Relaxed structures: Li2ThBr6

Sheets with different numbers of (0001) layers were taken from layered Li2ThBr6, stacked as in the bulk. Each sheet stands free in vacuum, and its atoms and in-plane lattice relaxed.

Li2ThBr6 (P-31m), relaxed in rVV10:
{"group": "P-31m", "cell": {"a": 6.955, "c": 6.301}, "sites": [["Br", "6k", 0, 0.3447, 0.2512], ["Li", "2c", "1/3", "2/3", 0], ["Th", "1a", 0, 0, 0]]}

Li2ThBr6 (P-31m), relaxed in r2SCAN+rVV10+SOC:
{"group": "P-31m", "cell": {"a": 6.92, "c": 6.334}, "sites": [["Br", "6k", 0, 0.3432, 0.2466], ["Li", "2c", "1/3", "2/3", 0], ["Th", "1a", 0, 0, 0]]}

A sheet of Li2ThBr6 (P-31m), 1 layer, relaxed in r2SCAN+D3(BJ):
9
Lattice="6.9443 0 0 -3.4721 6.0139 0 0 0 16.1654" pbc="T T F"
Br 4.566 0 6.52
Br 1.189 2.06 6.52
Br -2.283 3.954 6.52
Th 0 0 8.083
Li 3.472 2.005 8.083
Li 0 4.009 8.083
Br 2.378 0 9.646
Br -1.189 2.06 9.646
Br 2.283 3.954 9.646

A sheet of Li2ThBr6 (P-31m), 1 layer, relaxed in rVV10:
9
Lattice="6.956 0 0 -3.478 6.0241 0 0 0 16.1654" pbc="T T F"
Br 4.56 0 6.497
Br 1.198 2.075 6.497
Br -2.28 3.949 6.497
Th 0 0 8.083
Li 3.478 2.008 8.083
Li 0 4.016 8.083
Br 2.396 0 9.669
Br -1.198 2.075 9.669
Br 2.28 3.949 9.669

A sheet of Li2ThBr6 (P-31m), 1 layer, relaxed in r2SCAN+rVV10+SOC:
9
Lattice="6.9272 0 0 -3.4636 5.9991 0 0 0 16.1654" pbc="T T F"
Br 4.552 0 6.52
Br 1.188 2.057 6.52
Br -2.276 3.942 6.52
Th 0 0 8.083
Li 3.464 2 8.083
Li 0 3.999 8.083
Br 2.376 0 9.645
Br -1.188 2.057 9.645
Br 2.276 3.942 9.645

A sheet of Li2ThBr6 (P-31m), 2 layers, relaxed in r2SCAN+D3(BJ):
18
Lattice="6.9375 0 0 -3.4687 6.008 0 0 0 22.4666" pbc="T T F"
Br 4.556 0 6.487
Br 1.191 2.062 6.487
Br -2.278 3.946 6.487
Th 0 0 8.04
Li 3.469 2.003 8.061
Li 0 4.005 8.061
Br 2.374 0 9.609
Br -1.187 2.056 9.609
Br 2.282 3.952 9.609
Br 4.564 0 12.857
Br 1.187 2.056 12.857
Br -2.282 3.952 12.857
Th 0 0 14.426
Li 3.469 2.003 14.405
Li 0 4.005 14.405
Br 2.381 0 15.98
Br -1.191 2.062 15.98
Br 2.278 3.946 15.98

A sheet of Li2ThBr6 (P-31m), 2 layers, relaxed in rVV10:
18
Lattice="6.9532 0 0 -3.4766 6.0216 0 0 0 22.4666" pbc="T T F"
Br 4.553 0 6.483
Br 1.2 2.078 6.483
Br -2.277 3.943 6.483
Th 0 0 8.063
Li 3.477 2.007 8.072
Li 0 4.014 8.072
Br 2.392 0 9.655
Br -1.196 2.072 9.655
Br 2.281 3.95 9.655
Br 4.561 0 12.812
Br 1.196 2.072 12.812
Br -2.281 3.95 12.812
Th 0 0 14.404
Li 3.477 2.007 14.394
Li 0 4.014 14.394
Br 2.4 0 15.983
Br -1.2 2.078 15.983
Br 2.277 3.943 15.983

A sheet of Li2ThBr6 (P-31m), 2 layers, relaxed in r2SCAN+rVV10+SOC:
18
Lattice="6.9226 0 0 -3.4613 5.9951 0 0 0 22.4666" pbc="T T F"
Br 4.545 0 6.492
Br 1.189 2.059 6.492
Br -2.272 3.936 6.492
Th 0 0 8.051
Li 3.461 1.998 8.058
Li 0 3.997 8.058
Br 2.372 0 9.618
Br -1.186 2.054 9.618
Br 2.275 3.941 9.618
Br 4.55 0 12.848
Br 1.186 2.054 12.848
Br -2.275 3.941 12.848
Th 0 0 14.416
Li 3.461 1.998 14.409
Li 0 3.997 14.409
Br 2.378 0 15.974
Br -1.189 2.059 15.974
Br 2.272 3.936 15.974
